Relaxed surfaces of Sr2Ir (Fm-3m)

Miller indices refer to the conventional cell with roughly a = 7.2 Å. A slab's termination, or an adsorbate's site, needn't be the most stable one. Unless it was free, the lattice is the bulk crystal's, which may come from another functional.

A (111) slab (4 Ir and 8 Sr atoms), relaxed in r2SCAN:
12
Lattice="5.0997 0 0 -2.5499 4.4165 0 0 0 29.9737" pbc="T T F"
Sr 2.55 1.472 7.573
Ir 0 0 8.74
Sr 0 2.944 9.79
Sr 0 0 11.847
Ir 0 2.944 12.909
Sr 2.55 1.472 13.942
Sr 0 2.944 16.032
Ir 2.55 1.472 17.065
Sr 0 0 18.126
Sr 2.55 1.472 20.184
Ir 0 0 21.234
Sr 0 2.944 22.4

A (331) slab (9 Ir and 18 Sr atoms), relaxed in r2SCAN:
27
Lattice="5.0997 0 0 2.5499 11.1146 0 0 0 29.4639" pbc="T T F"
Sr 2.55 2.112 7.758
Ir 5.1 0.286 8.315
Sr 5.1 9.657 8.405
Sr 5.1 5.707 9.093
Ir 2.55 4.099 9.874
Sr 5.1 2.346 10.396
Sr 2.55 9.94 10.964
Ir 5.1 8.17 11.16
Sr 2.55 6.452 11.688
Sr 2.55 2.962 12.799
Ir 5.1 1.162 13.197
Sr 5.1 10.517 13.455
Sr 5.1 6.993 14.172
Ir 2.55 5.265 14.732
Sr 5.1 3.537 15.292
Sr 5.1 0.013 16.009
Ir 5.1 9.368 16.267
Sr 2.55 7.567 16.665
Sr 2.55 4.077 17.776
Ir 5.1 2.359 18.304
Sr 2.55 0.59 18.5
Sr 5.1 8.184 19.068
Ir 2.55 6.43 19.59
Sr 5.1 4.823 20.371
Sr 5.1 0.873 21.059
Ir 5.1 10.244 21.149
Sr 2.55 8.418 21.706

A (110) slab (12 Ir and 24 Sr atoms), relaxed in r2SCAN:
36
Lattice="5.0997 0 0 0 14.4242 0 0 0 30.6992" pbc="T T F"
Sr 2.55 5.351 7.848
Sr 2.55 9.073 7.848
Ir 0 7.212 8.009
Sr 0 1.961 9.984
Sr 0 12.463 9.984
Ir 2.55 3.706 10.32
Ir 2.55 10.718 10.32
Sr 0 5.483 10.433
Sr 0 8.941 10.433
Ir 0 0 12.551
Sr 2.55 1.779 12.697
Sr 2.55 12.645 12.697
Sr 2.55 5.393 12.893
Ir 0 7.212 12.939
Sr 2.55 9.031 12.893
Sr 0 1.758 15.35
Ir 2.55 3.529 15.35
Sr 0 5.363 15.35
Sr 0 9.061 15.35
Ir 2.55 10.895 15.35
Sr 0 12.667 15.35
Sr 2.55 5.393 17.806
Ir 0 7.212 17.76
Sr 2.55 9.031 17.806
Sr 2.55 1.779 18.002
Sr 2.55 12.645 18.002
Ir 0 0 18.149
Sr 0 5.483 20.266
Sr 0 8.941 20.266
Ir 2.55 3.706 20.38
Ir 2.55 10.718 20.38
Sr 0 1.961 20.715
Sr 0 12.463 20.715
Ir 0 7.212 22.69
Sr 2.55 5.351 22.851
Sr 2.55 9.073 22.851

A (211) slab (20 Ir and 40 Sr atoms), relaxed in r2SCAN:
60
Lattice="10.1995 0 0 0 12.4918 0 0 0 30.1217" pbc="T T F"
Sr 7.65 12.43 7.524
Sr 2.55 0.391 7.746
Sr 5.128 9.286 9.048
Sr 10.171 9.286 9.048
Sr 5.224 2.77 9.183
Sr 10.075 2.77 9.183
Ir 0.004 12.317 9.267
Ir 5.096 12.317 9.267
Ir 2.55 1.992 10.393
Sr 2.55 5.205 10.387
Sr 7.65 5.512 10.606
Ir 2.55 8.36 10.7
Ir 7.65 8.445 10.715
Sr 2.55 11.352 10.825
Sr 7.65 11.486 10.861
Ir 0.015 4.18 11.89
Ir 5.085 4.18 11.89
Sr 0.102 7.352 12.136
Sr 4.997 7.352 12.136
Sr 0.127 1.007 12.188
Sr 4.973 1.007 12.188
Sr 7.65 3.089 13.399
Sr 2.55 3.192 13.426
Sr 7.65 9.341 13.616
Ir 7.65 0.013 13.722
Sr 2.55 9.446 13.706
Ir 2.55 12.478 13.744
Sr 5.164 5.17 14.934
Sr 10.135 5.17 14.934
Ir 0.008 8.328 15.061
Ir 5.092 8.328 15.061
Sr 5.164 11.486 15.187
Sr 10.135 11.486 15.187
Ir 2.55 4.178 16.377
Ir 7.65 4.15 16.399
Sr 2.55 7.21 16.416
Sr 7.65 7.314 16.506
Sr 2.55 0.972 16.695
Sr 7.65 1.075 16.723
Sr 0.127 3.157 17.933
Sr 4.973 3.157 17.933
Sr 0.102 9.304 17.986
Sr 4.997 9.304 17.986
Ir 0.015 12.476 18.232
Ir 5.085 12.476 18.232
Sr 7.65 5.17 19.26
Sr 2.55 5.304 19.297
Ir 7.65 8.211 19.407
Ir 2.55 8.296 19.422
Sr 7.65 11.144 19.516
Ir 2.55 2.172 19.728
Sr 2.55 11.451 19.734
Sr 5.224 1.394 20.938
Sr 10.075 1.394 20.938
Ir 0.004 4.339 20.855
Ir 5.096 4.339 20.855
Sr 5.128 7.37 21.073
Sr 10.171 7.37 21.073
Sr 2.55 3.773 22.376
Sr 7.65 4.226 22.598
